Relaxed structures from a DFT study of the reaction N-HfCl3* + NH3 + NH3 → N-HfCl2(NH2)* + NH3·HCl (co-reactant's ligand exchange; following N-H* + HfCl4 → N-HfCl3* + HCl; the grafted Hf is bonded to one N and three NH2 of the surface) on β-Si3N4(0001) with 6.0 NH2 and 6.0 NH per nm²

They can include metastable forms and reference structures, such as a clean host or a free molecule. Learned potentials proposed many of the starting structures, and made any amorphous part.

A slab (Cl3H44HfN69Si45), relaxed in r2SCAN+rVV10 with the first 60 atoms held:
162
Lattice="13.1581 0 0 -6.5791 11.3953 0 0 0 27.5" pbc="T T F"
H 10.907 0.976 6
H 6.859 1.361 6
H 1.971 1.461 6
H 4.328 4.775 6
H 0.28 5.159 6
H 8.55 5.26 6
H -2.251 8.573 6
H 6.859 8.958 6
H 1.971 9.058 6
H 4.546 1.866 6.36
H -0.657 2.727 6.36
H 9.268 3.005 6.359
H -2.033 5.664 6.36
H 5.922 6.525 6.36
H 2.69 6.803 6.359
H 4.546 9.463 6.36
H -0.657 10.323 6.36
H -3.89 10.602 6.359
N 8.772 0 7.197
Si 10.487 0.212 7.197
Si 7.731 1.378 7.197
Si 1.52 2.207 7.197
N -0.203 2.392 7.197
N 4.609 2.426 7.197
N 8.752 2.779 7.197
N 2.193 3.798 7.197
Si 3.908 4.011 7.197
Si 1.152 5.177 7.197
Si 8.099 6.006 7.197
N -1.97 6.225 7.197
N 6.376 6.19 7.197
N 2.173 6.577 7.197
N -4.386 7.597 7.197
Si -2.672 7.809 7.197
Si 7.731 8.975 7.197
Si 1.52 9.804 7.197
N -0.203 9.989 7.197
N 4.609 10.023 7.197
N -4.406 10.375 7.197
N 4.386 0 8.649
N 10.985 1.02 8.649
N 1.97 1.372 8.649
N 6.782 1.406 8.649
Si 5.059 1.591 8.649
Si -1.152 2.42 8.649
Si 9.251 3.586 8.649
N -2.193 3.798 8.649
N 4.406 4.818 8.649
N 0.203 5.205 8.649
N 8.549 5.171 8.649
Si -1.52 5.39 8.649
Si 5.427 6.218 8.649
Si 2.672 7.384 8.649
N 4.386 7.597 8.649
N -2.173 8.617 8.649
N 1.97 8.969 8.649
N 6.782 9.003 8.649
Si 5.059 9.188 8.649
Si -1.152 10.017 8.649
Si -3.908 11.183 8.649
N 8.773 0.003 10.112
Si 10.494 0.202 10.1
Si 7.737 1.389 10.095
Si 1.503 2.21 10.103
N -0.223 2.402 10.096
N 4.614 2.414 10.093
N 8.753 2.795 10.102
N 2.191 3.799 10.124
Si 3.91 4 10.102
Si 1.155 5.185 10.104
Si 8.088 6.005 10.104
N -1.96 6.215 10.101
N 6.363 6.186 10.095
N 2.187 6.579 10.091
N -4.381 7.595 10.125
Si -2.663 7.803 10.1
Si 7.741 8.982 10.1
Si 1.506 9.81 10.08
N -0.218 9.993 10.107
N 4.622 10.011 10.098
N -4.401 10.389 10.098
N 10.988 1.01 11.548
N 6.78 1.394 11.543
Si 2.684 7.385 11.546
N 2.007 8.97 11.503
N 1.948 1.387 11.559
Si 5.062 1.584 11.553
Si -1.175 2.42 11.555
Si 9.227 3.598 11.576
N 4.415 4.793 11.558
N 0.214 5.219 11.56
N 8.528 5.177 11.563
Si -1.505 5.395 11.571
Si 5.426 6.194 11.561
N -2.181 8.624 11.55
N 6.802 8.997 11.554
Si 5.086 9.174 11.55
Si -1.145 10.015 11.599
Si -3.916 11.209 11.553
N 4.381 0.002 11.652
N 10.947 3.808 11.67
N 4.399 7.587 11.654
N -0.182 2.415 12.937
N 6.424 6.2 12.947
N 2.165 6.547 12.945
Si 1.549 9.817 12.913
N 4.602 10.06 12.931
N -4.428 10.337 12.933
Si 10.499 0.231 13.016
Si 7.717 1.313 12.988
Si 1.509 2.225 13.022
N 4.555 2.438 12.951
N 8.698 2.719 12.962
Si 3.895 4.022 13.023
Si 1.14 5.171 13.031
Si 8.119 6.005 13.03
N -1.988 6.291 12.955
Si -2.698 7.839 12.988
Si 7.718 8.966 13.025
N -0.147 9.967 12.981
N 2.22 11.382 13.089
N 2.191 3.805 13.156
N 8.764 7.602 13.158
H 4.082 1.801 13.594
H 9.455 2.671 13.645
H -0.531 3.064 13.64
H 2.922 6.484 13.626
H -2.364 5.659 13.662
H 6.051 6.83 13.653
H 4.431 9.446 13.718
H -3.915 10.634 13.754
N 6.71 1.094 14.416
N 2.015 1.427 14.449
H 5.883 1.684 14.406
N 4.322 4.928 14.428
N 0.166 5.08 14.448
N 8.701 5.203 14.437
N 10.856 1.098 14.453
H 1.647 8.072 14.529
N -2.19 8.686 14.465
N 6.762 8.922 14.464
N 1.766 9.078 14.472
H 8.391 4.263 14.628
H 5.304 5.075 14.61
H 11.807 1.337 14.686
H -0.381 5.887 14.712
H 6.228 9.743 14.708
H 1.605 0.564 14.763
H -2.978 9.162 14.896
H -1.932 7.97 15.149
H 2.451 9.403 15.141
Hf -0.344 10.109 15.07
H 2.331 1.978 15.231
H 10.313 0.842 15.269
H 7.228 1.298 15.271
H 3.841 4.648 15.272
H 0.666 4.742 15.26
H 8.745 5.757 15.28
H 7.242 8.56 15.277
Cl -2.244 11.265 16.066
Cl -0.25 8.114 16.579
Cl 1.274 11.055 16.757

A slab (Cl3H50HfN71Si45), relaxed in r2SCAN+rVV10 with the first 60 atoms held:
170
Lattice="13.1581 0 0 -6.5791 11.3953 0 0 0 27.5" pbc="T T F"
H 10.907 0.976 6
H 6.859 1.361 6
H 1.971 1.461 6
H 4.328 4.775 6
H 0.28 5.159 6
H 8.55 5.26 6
H -2.251 8.573 6
H 6.859 8.958 6
H 1.971 9.058 6
H 4.546 1.866 6.36
H -0.657 2.727 6.36
H 9.268 3.005 6.359
H -2.033 5.664 6.36
H 5.922 6.525 6.36
H 2.69 6.803 6.359
H 4.546 9.463 6.36
H -0.657 10.323 6.36
H -3.89 10.602 6.359
N 8.772 0 7.197
Si 10.487 0.212 7.197
Si 7.731 1.378 7.197
Si 1.52 2.207 7.197
N -0.203 2.392 7.197
N 4.609 2.426 7.197
N 8.752 2.779 7.197
N 2.193 3.798 7.197
Si 3.908 4.011 7.197
Si 1.152 5.177 7.197
Si 8.099 6.006 7.197
N -1.97 6.225 7.197
N 6.376 6.19 7.197
N 2.173 6.577 7.197
N -4.386 7.597 7.197
Si -2.672 7.809 7.197
Si 7.731 8.975 7.197
Si 1.52 9.804 7.197
N -0.203 9.989 7.197
N 4.609 10.023 7.197
N -4.406 10.375 7.197
N 4.386 0 8.649
N 10.985 1.02 8.649
N 1.97 1.372 8.649
N 6.782 1.406 8.649
Si 5.059 1.591 8.649
Si -1.152 2.42 8.649
Si 9.251 3.586 8.649
N -2.193 3.798 8.649
N 4.406 4.818 8.649
N 0.203 5.205 8.649
N 8.549 5.171 8.649
Si -1.52 5.39 8.649
Si 5.427 6.218 8.649
Si 2.672 7.384 8.649
N 4.386 7.597 8.649
N -2.173 8.617 8.649
N 1.97 8.969 8.649
N 6.782 9.003 8.649
Si 5.059 9.188 8.649
Si -1.152 10.017 8.649
Si -3.908 11.183 8.649
N 8.777 0.005 10.113
Si 10.498 0.201 10.103
Si 7.739 1.39 10.096
Si 1.506 2.21 10.107
N -0.222 2.401 10.101
N 4.617 2.418 10.095
N 8.758 2.796 10.104
N 2.192 3.798 10.121
Si 3.911 4.002 10.104
Si 1.155 5.182 10.102
Si 8.087 6.004 10.103
N -1.96 6.217 10.104
N 6.362 6.18 10.096
N 2.186 6.577 10.088
N -4.383 7.594 10.119
Si -2.666 7.804 10.096
Si 7.735 8.978 10.098
Si 1.509 9.813 10.076
N -0.215 9.999 10.099
N 4.62 10.008 10.101
N -4.404 10.386 10.098
N 6.786 1.395 11.547
Si 2.678 7.383 11.542
N -2.188 8.64 11.537
N 2.001 8.967 11.496
N 6.788 8.964 11.545
N 4.38 0.014 11.629
N 10.999 1.004 11.556
N 1.956 1.393 11.571
Si 5.068 1.59 11.552
Si -1.17 2.421 11.564
Si 9.232 3.601 11.577
N 4.415 4.787 11.564
N 0.213 5.219 11.557
N 8.537 5.181 11.561
Si -1.504 5.405 11.577
Si 5.425 6.188 11.564
Si 5.076 9.162 11.555
Si -1.149 10.032 11.58
Si -3.916 11.206 11.552
N 10.953 3.814 11.679
N 4.391 7.576 11.654
N 6.434 6.198 12.944
N 2.157 6.547 12.942
Si 1.529 9.817 12.902
N 4.597 10.038 12.946
N -4.438 10.351 12.934
Si 10.501 0.213 13.017
Si 7.729 1.312 12.99
Si 1.509 2.235 13.029
N -0.185 2.425 12.96
N 4.576 2.45 12.957
N 8.707 2.718 12.959
Si 3.897 4.03 13.043
Si 1.14 5.169 13.023
Si 8.129 6.016 13.024
N -1.969 6.315 12.969
Si -2.683 7.861 12.982
Si 7.725 8.971 13.004
N -0.162 9.999 12.96
N 2.194 3.809 13.139
N -4.38 7.612 13.144
N 2.223 11.37 13.084
H 9.462 2.666 13.644
H -0.512 3.131 13.622
H 2.904 6.515 13.636
H 4.289 1.808 13.688
H -2.354 5.688 13.676
H 6.046 6.792 13.671
H 4.378 9.431 13.732
H -4.558 11.026 13.702
H 1.457 8.022 14.334
H -2.947 9.666 14.259
N 4.313 4.921 14.446
N 0.163 5.06 14.439
N 8.718 5.214 14.43
N -2.268 8.903 14.371
N 1.656 9.017 14.436
N 6.784 1.085 14.455
N 10.843 1.096 14.452
N 1.825 1.332 14.466
N 6.802 8.969 14.474
H 11.78 1.407 14.649
H 6.008 1.723 14.583
H 8.406 4.273 14.615
H 6.237 9.796 14.622
H 5.28 5.045 14.697
H -0.388 5.863 14.714
H 2.66 1.397 15.032
H 2.484 9.089 15.032
H 1.029 1.135 15.054
Hf -0.355 10.063 15.053
H 0.699 4.734 15.232
H -2.534 8.429 15.233
H 10.348 0.791 15.281
H 7.38 1.17 15.28
H 3.704 4.882 15.256
H 8.748 5.767 15.275
H 7.407 8.827 15.275
H 5.083 8.152 15.624
N 4.112 8.24 15.911
H 3.742 7.302 16.05
Cl -2.182 11.373 16.097
Cl -0.443 8.002 16.483
H 4.09 8.707 16.811
Cl 1.249 10.906 16.811
H 1.533 6.405 16.903
N 2.311 5.761 17.047
H 1.896 4.874 17.316
H 2.786 6.09 17.882

A slab (Cl3H50HfN71Si45), relaxed in r2SCAN+rVV10 with the first 60 atoms held:
170
Lattice="13.1581 0 0 -6.5791 11.3953 0 0 0 27.5" pbc="T T F"
H 10.907 0.976 6
H 6.859 1.361 6
H 1.971 1.461 6
H 4.328 4.775 6
H 0.28 5.159 6
H 8.55 5.26 6
H -2.251 8.573 6
H 6.859 8.958 6
H 1.971 9.058 6
H 4.546 1.866 6.36
H -0.657 2.727 6.36
H 9.268 3.005 6.359
H -2.033 5.664 6.36
H 5.922 6.525 6.36
H 2.69 6.803 6.359
H 4.546 9.463 6.36
H -0.657 10.323 6.36
H -3.89 10.602 6.359
N 8.772 0 7.197
Si 10.487 0.212 7.197
Si 7.731 1.378 7.197
Si 1.52 2.207 7.197
N -0.203 2.392 7.197
N 4.609 2.426 7.197
N 8.752 2.779 7.197
N 2.193 3.798 7.197
Si 3.908 4.011 7.197
Si 1.152 5.177 7.197
Si 8.099 6.006 7.197
N -1.97 6.225 7.197
N 6.376 6.19 7.197
N 2.173 6.577 7.197
N -4.386 7.597 7.197
Si -2.672 7.809 7.197
Si 7.731 8.975 7.197
Si 1.52 9.804 7.197
N -0.203 9.989 7.197
N 4.609 10.023 7.197
N -4.406 10.375 7.197
N 4.386 0 8.649
N 10.985 1.02 8.649
N 1.97 1.372 8.649
N 6.782 1.406 8.649
Si 5.059 1.591 8.649
Si -1.152 2.42 8.649
Si 9.251 3.586 8.649
N -2.193 3.798 8.649
N 4.406 4.818 8.649
N 0.203 5.205 8.649
N 8.549 5.171 8.649
Si -1.52 5.39 8.649
Si 5.427 6.218 8.649
Si 2.672 7.384 8.649
N 4.386 7.597 8.649
N -2.173 8.617 8.649
N 1.97 8.969 8.649
N 6.782 9.003 8.649
Si 5.059 9.188 8.649
Si -1.152 10.017 8.649
Si -3.908 11.183 8.649
Si 10.485 0.195 10.096
Si 7.737 1.385 10.107
Si 1.511 2.204 10.105
N -0.214 2.381 10.086
N 4.622 2.41 10.1
N 8.758 2.787 10.078
N 2.196 3.794 10.108
Si 3.913 3.993 10.098
Si 1.167 5.183 10.094
Si 8.084 6.014 10.093
N -1.957 6.227 10.1
N 6.357 6.192 10.099
N 2.182 6.592 10.101
N -4.387 7.602 10.11
Si -2.67 7.811 10.099
Si 7.734 8.985 10.098
Si 1.496 9.801 10.097
N -0.23 9.98 10.134
N 4.61 10.002 10.097
N -4.4 10.386 10.1
N 2.187 11.388 10.118
N 10.975 0.995 11.545
Si -1.176 2.397 11.53
Si 9.274 3.617 11.509
N 0.23 5.208 11.543
N 8.546 5.183 11.532
Si -1.481 5.385 11.544
N 6.784 8.984 11.547
N 4.389 0 11.647
N 1.958 1.379 11.564
N 6.805 1.406 11.571
Si 5.087 1.579 11.559
N -2.172 3.809 11.599
N 4.399 4.797 11.551
Si 5.411 6.192 11.561
Si 2.655 7.392 11.572
N -2.207 8.617 11.57
N 1.967 8.98 11.554
Si 5.066 9.175 11.555
Si -1.161 10.002 11.64
Si -3.907 11.203 11.555
N 4.377 7.585 11.677
N -0.19 2.391 12.91
N 4.593 2.454 12.939
N 8.827 2.725 12.855
N -1.967 6.262 12.941
N 4.566 10.068 12.931
N -4.439 10.321 12.927
Si 10.452 0.24 13.019
Si 7.747 1.432 13.043
Si 1.497 2.209 13.027
Si 3.9 4.005 13.011
Si 1.145 5.121 13.009
Si 8.101 5.97 13.011
N 6.407 6.158 12.953
N 2.139 6.531 12.979
Si -2.717 7.778 12.979
Si 7.714 8.943 13.006
Si 1.482 9.851 12.966
N 2.205 3.775 13.106
N 8.748 7.565 13.107
N -0.222 9.901 13.09
N 8.74 0.013 13.155
H 9.488 2.778 13.621
H -0.586 2.976 13.638
H 2.93 6.411 13.618
H 4.432 1.818 13.716
H 6.057 6.803 13.658
H 4.382 9.449 13.711
H -1.713 5.76 13.786
H -4.075 10.73 13.78
N 4.282 4.909 14.434
N 0.131 4.95 14.403
H 1.802 8.006 14.398
N 10.864 1.092 14.456
N 6.999 1.72 14.535
N 8.5 5.16 14.491
N -2.308 8.546 14.535
N 6.767 8.882 14.451
N 1.745 9.02 14.494
N 1.706 1.499 14.572
H 6.173 2.291 14.584
H 8.023 4.267 14.591
H 9.489 4.955 14.584
H -2.93 9.353 14.606
H 11.823 1.271 14.704
H 5.252 5.081 14.654
H 6.218 9.689 14.708
H 1.223 0.63 14.752
H -0.042 5.802 14.927
H 2.595 1.489 15.048
H 0.539 4.288 15.055
H 2.436 9.358 15.151
Hf -0.418 9.565 15.209
Cl 4.474 0.098 15.284
H 10.276 0.922 15.26
H 7.05 1.07 15.303
H 3.762 4.632 15.256
H -2.659 7.917 15.27
H 7.249 8.496 15.251
H 8.958 6.386 16.172
Cl 0.033 7.381 16.338
N -3.66 6.937 16.848
Cl 0.966 10.849 16.817
H -2.907 6.334 17.168
H -2.462 8.758 17.207
N -1.701 9.437 17.257
H -2.079 10.346 17.497
H 8.895 7.08 17.651
H -1.07 9.138 17.991

A slab (Cl3H50HfN71Si45), relaxed in r2SCAN+rVV10 with the first 60 atoms held:
170
Lattice="13.1581 0 0 -6.5791 11.3953 0 0 0 27.5" pbc="T T F"
H 10.907 0.976 6
H 6.859 1.361 6
H 1.971 1.461 6
H 4.328 4.775 6
H 0.28 5.159 6
H 8.55 5.26 6
H -2.251 8.573 6
H 6.859 8.958 6
H 1.971 9.058 6
H 4.546 1.866 6.36
H -0.657 2.727 6.36
H 9.268 3.005 6.359
H -2.033 5.664 6.36
H 5.922 6.525 6.36
H 2.69 6.803 6.359
H 4.546 9.463 6.36
H -0.657 10.323 6.36
H -3.89 10.602 6.359
N 8.772 0 7.197
Si 10.487 0.212 7.197
Si 7.731 1.378 7.197
Si 1.52 2.207 7.197
N -0.203 2.392 7.197
N 4.609 2.426 7.197
N 8.752 2.779 7.197
N 2.193 3.798 7.197
Si 3.908 4.011 7.197
Si 1.152 5.177 7.197
Si 8.099 6.006 7.197
N -1.97 6.225 7.197
N 6.376 6.19 7.197
N 2.173 6.577 7.197
N -4.386 7.597 7.197
Si -2.672 7.809 7.197
Si 7.731 8.975 7.197
Si 1.52 9.804 7.197
N -0.203 9.989 7.197
N 4.609 10.023 7.197
N -4.406 10.375 7.197
N 4.386 0 8.649
N 10.985 1.02 8.649
N 1.97 1.372 8.649
N 6.782 1.406 8.649
Si 5.059 1.591 8.649
Si -1.152 2.42 8.649
Si 9.251 3.586 8.649
N -2.193 3.798 8.649
N 4.406 4.818 8.649
N 0.203 5.205 8.649
N 8.549 5.171 8.649
Si -1.52 5.39 8.649
Si 5.427 6.218 8.649
Si 2.672 7.384 8.649
N 4.386 7.597 8.649
N -2.173 8.617 8.649
N 1.97 8.969 8.649
N 6.782 9.003 8.649
Si 5.059 9.188 8.649
Si -1.152 10.017 8.649
Si -3.908 11.183 8.649
N 8.772 0.003 10.112
Si 10.493 0.202 10.099
Si 7.737 1.389 10.095
Si 1.503 2.21 10.103
N -0.223 2.402 10.095
N 4.615 2.414 10.094
N 8.753 2.795 10.103
N 2.192 3.798 10.125
Si 3.911 4 10.102
Si 1.155 5.184 10.104
Si 8.088 6.005 10.105
N -1.959 6.215 10.101
N 6.363 6.187 10.095
N 2.186 6.58 10.091
N -4.382 7.595 10.122
Si -2.663 7.803 10.101
Si 7.742 8.983 10.099
Si 1.507 9.81 10.079
N -0.218 9.992 10.107
N 4.619 10.011 10.097
N -4.399 10.389 10.098
N 10.988 1.009 11.548
N 6.781 1.393 11.544
Si 2.683 7.384 11.547
N 2.006 8.97 11.504
N 6.8 9.004 11.55
Si 5.084 9.174 11.548
N 1.948 1.385 11.558
Si 5.062 1.585 11.554
Si -1.174 2.42 11.554
Si 9.225 3.6 11.577
N 4.415 4.794 11.558
N 0.213 5.218 11.559
N 8.528 5.177 11.563
Si -1.507 5.395 11.571
Si 5.427 6.195 11.563
N -2.179 8.623 11.552
Si -1.147 10.013 11.595
Si -3.915 11.206 11.556
N 4.383 0.002 11.655
N 10.947 3.807 11.67
N 4.398 7.586 11.653
N -0.18 2.415 12.936
N 6.424 6.202 12.949
N 2.162 6.549 12.948
Si 1.549 9.82 12.912
N 4.596 10.057 12.929
N -4.419 10.331 12.934
Si 10.5 0.23 13.014
Si 7.718 1.316 12.989
Si 1.512 2.222 13.02
N 4.559 2.439 12.953
N 8.693 2.724 12.966
Si 3.896 4.022 13.024
Si 1.14 5.169 13.03
Si 8.12 6.009 13.03
N -1.988 6.29 12.954
Si -2.701 7.84 12.991
Si 7.715 8.965 13.022
N -0.15 9.957 12.982
N 8.765 7.604 13.14
N 2.22 11.385 13.088
N 2.192 3.804 13.157
H 4.077 1.804 13.593
H -0.526 3.07 13.637
H 2.922 6.48 13.626
H 6.068 6.85 13.65
H 9.447 2.682 13.653
H -2.372 5.66 13.658
H 4.442 9.446 13.721
H -3.846 10.552 13.74
N 6.713 1.076 14.417
N 2.025 1.424 14.442
H 5.886 1.667 14.419
N 4.319 4.933 14.427
N 0.164 5.07 14.445
N 8.709 5.225 14.445
N 10.862 1.097 14.45
H 1.657 8.086 14.538
N -2.193 8.661 14.489
N 6.764 8.903 14.46
N 1.763 9.093 14.478
H 5.299 5.103 14.599
H 1.677 0.522 14.716
H 11.816 1.333 14.674
H 8.387 4.295 14.666
H -0.393 5.871 14.705
H 6.228 9.731 14.68
H -3.012 8.975 15.018
H -1.841 7.909 15.09
H 2.452 9.424 15.14
Hf -0.365 10.092 15.056
H 2.31 1.968 15.24
H 10.327 0.839 15.27
H 7.233 1.272 15.273
H 3.849 4.645 15.274
H 0.671 4.745 15.258
H 8.746 5.812 15.268
H 7.356 8.658 15.254
Cl -2.232 11.294 16.072
Cl -0.2 8.055 16.55
Cl 1.208 11.029 16.806
N -4.47 8.85 16.986
H -4.784 9.815 17.015
H 7.985 8.323 17.496
H -3.644 8.847 17.597
H -1.82 10.167 18.608
H -1.365 8.643 18.86
N -2.13 9.29 19.014
H -2.203 9.437 20.014

A slab (Cl3H50HfN71Si45), relaxed in r2SCAN+rVV10 with the first 60 atoms held:
170
Lattice="13.1581 0 0 -6.5791 11.3953 0 0 0 27.5" pbc="T T F"
H 10.907 0.976 6
H 6.859 1.361 6
H 1.971 1.461 6
H 4.328 4.775 6
H 0.28 5.159 6
H 8.55 5.26 6
H -2.251 8.573 6
H 6.859 8.958 6
H 1.971 9.058 6
H 4.546 1.866 6.36
H -0.657 2.727 6.36
H 9.268 3.005 6.359
H -2.033 5.664 6.36
H 5.922 6.525 6.36
H 2.69 6.803 6.359
H 4.546 9.463 6.36
H -0.657 10.323 6.36
H -3.89 10.602 6.359
N 8.772 0 7.197
Si 10.487 0.212 7.197
Si 7.731 1.378 7.197
Si 1.52 2.207 7.197
N -0.203 2.392 7.197
N 4.609 2.426 7.197
N 8.752 2.779 7.197
N 2.193 3.798 7.197
Si 3.908 4.011 7.197
Si 1.152 5.177 7.197
Si 8.099 6.006 7.197
N -1.97 6.225 7.197
N 6.376 6.19 7.197
N 2.173 6.577 7.197
N -4.386 7.597 7.197
Si -2.672 7.809 7.197
Si 7.731 8.975 7.197
Si 1.52 9.804 7.197
N -0.203 9.989 7.197
N 4.609 10.023 7.197
N -4.406 10.375 7.197
N 4.386 0 8.649
N 10.985 1.02 8.649
N 1.97 1.372 8.649
N 6.782 1.406 8.649
Si 5.059 1.591 8.649
Si -1.152 2.42 8.649
Si 9.251 3.586 8.649
N -2.193 3.798 8.649
N 4.406 4.818 8.649
N 0.203 5.205 8.649
N 8.549 5.171 8.649
Si -1.52 5.39 8.649
Si 5.427 6.218 8.649
Si 2.672 7.384 8.649
N 4.386 7.597 8.649
N -2.173 8.617 8.649
N 1.97 8.969 8.649
N 6.782 9.003 8.649
Si 5.059 9.188 8.649
Si -1.152 10.017 8.649
Si -3.908 11.183 8.649
N 8.773 0.003 10.114
Si 10.494 0.202 10.101
Si 7.736 1.389 10.095
Si 1.502 2.211 10.102
N -0.225 2.401 10.097
N 4.615 2.415 10.092
N 8.753 2.795 10.104
N 2.191 3.799 10.119
Si 3.91 4.001 10.101
Si 1.155 5.184 10.104
Si 8.089 6.005 10.104
N -1.962 6.213 10.101
N 6.364 6.188 10.095
N 2.187 6.58 10.092
N -4.381 7.595 10.122
Si -2.663 7.802 10.097
Si 7.741 8.982 10.101
Si 1.508 9.81 10.08
N -0.216 9.996 10.105
N 4.621 10.011 10.099
N -4.4 10.388 10.098
N 6.779 1.392 11.543
Si 2.686 7.383 11.548
N -2.175 8.625 11.542
N 2.005 8.968 11.506
N 4.38 0.004 11.65
N 10.984 1.008 11.551
N 1.948 1.386 11.555
Si 5.059 1.587 11.552
Si -1.175 2.418 11.558
Si 9.224 3.598 11.58
N 4.417 4.797 11.555
N 0.211 5.22 11.558
N 8.529 5.177 11.564
Si -1.507 5.394 11.571
Si 5.428 6.196 11.562
N 6.803 9.001 11.557
Si 5.088 9.175 11.553
Si -1.148 10.019 11.591
Si -3.918 11.209 11.553
N 10.946 3.806 11.674
N 4.4 7.588 11.654
N -0.181 2.408 12.941
N 4.555 2.439 12.95
N 6.425 6.203 12.95
N 2.163 6.55 12.949
Si 1.545 9.816 12.913
N 4.603 10.058 12.936
N -4.425 10.341 12.935
Si 10.499 0.228 13.02
Si 7.714 1.311 12.988
Si 1.513 2.225 13.018
N 8.69 2.72 12.969
Si 3.895 4.026 13.021
Si 1.142 5.168 13.026
Si 8.121 6.012 13.029
N -1.983 6.293 12.955
Si -2.695 7.842 12.977
Si 7.721 8.969 13.029
N -0.152 9.975 12.977
N 2.191 3.806 13.128
N -4.387 7.607 13.137
N 2.217 11.379 13.099
H 4.053 1.811 13.582
H -0.524 3.064 13.642
H 2.922 6.469 13.629
H 9.445 2.675 13.653
H -2.374 5.666 13.659
H 6.059 6.835 13.658
H 4.478 9.453 13.737
H -3.899 10.618 13.755
N 6.685 1.087 14.408
N 2.05 1.461 14.449
H 5.856 1.679 14.36
N 4.297 4.919 14.438
N 8.711 5.232 14.447
N 10.854 1.099 14.456
N 0.181 5.065 14.453
H 1.603 8.053 14.493
N -2.178 8.689 14.455
N 6.795 8.906 14.485
N 1.717 9.063 14.479
H 5.279 5.084 14.611
H 11.806 1.339 14.683
H 8.387 4.302 14.664
H -0.383 5.858 14.72
H 6.274 9.735 14.736
H 1.665 0.596 14.788
H -3.002 9.033 14.946
H -1.846 7.951 15.083
H 2.422 9.352 15.144
Hf -0.354 10.125 15.054
H 2.338 2.07 15.206
H 10.315 0.836 15.272
H 7.187 1.322 15.264
H 3.848 4.522 15.26
H 0.713 4.744 15.253
H 8.724 5.823 15.268
H 7.363 8.601 15.273
Cl -2.245 11.273 16.134
Cl -0.315 8.164 16.651
Cl 1.278 11.07 16.744
H 3.799 2.269 17.01
N 3.249 3.124 17.035
N -4.116 8.413 17.013
H -3.83 9.381 17.142
H -3.279 7.875 17.223
H 2.44 2.922 17.611
H 3.796 3.798 17.56
H 8.386 8.211 17.759
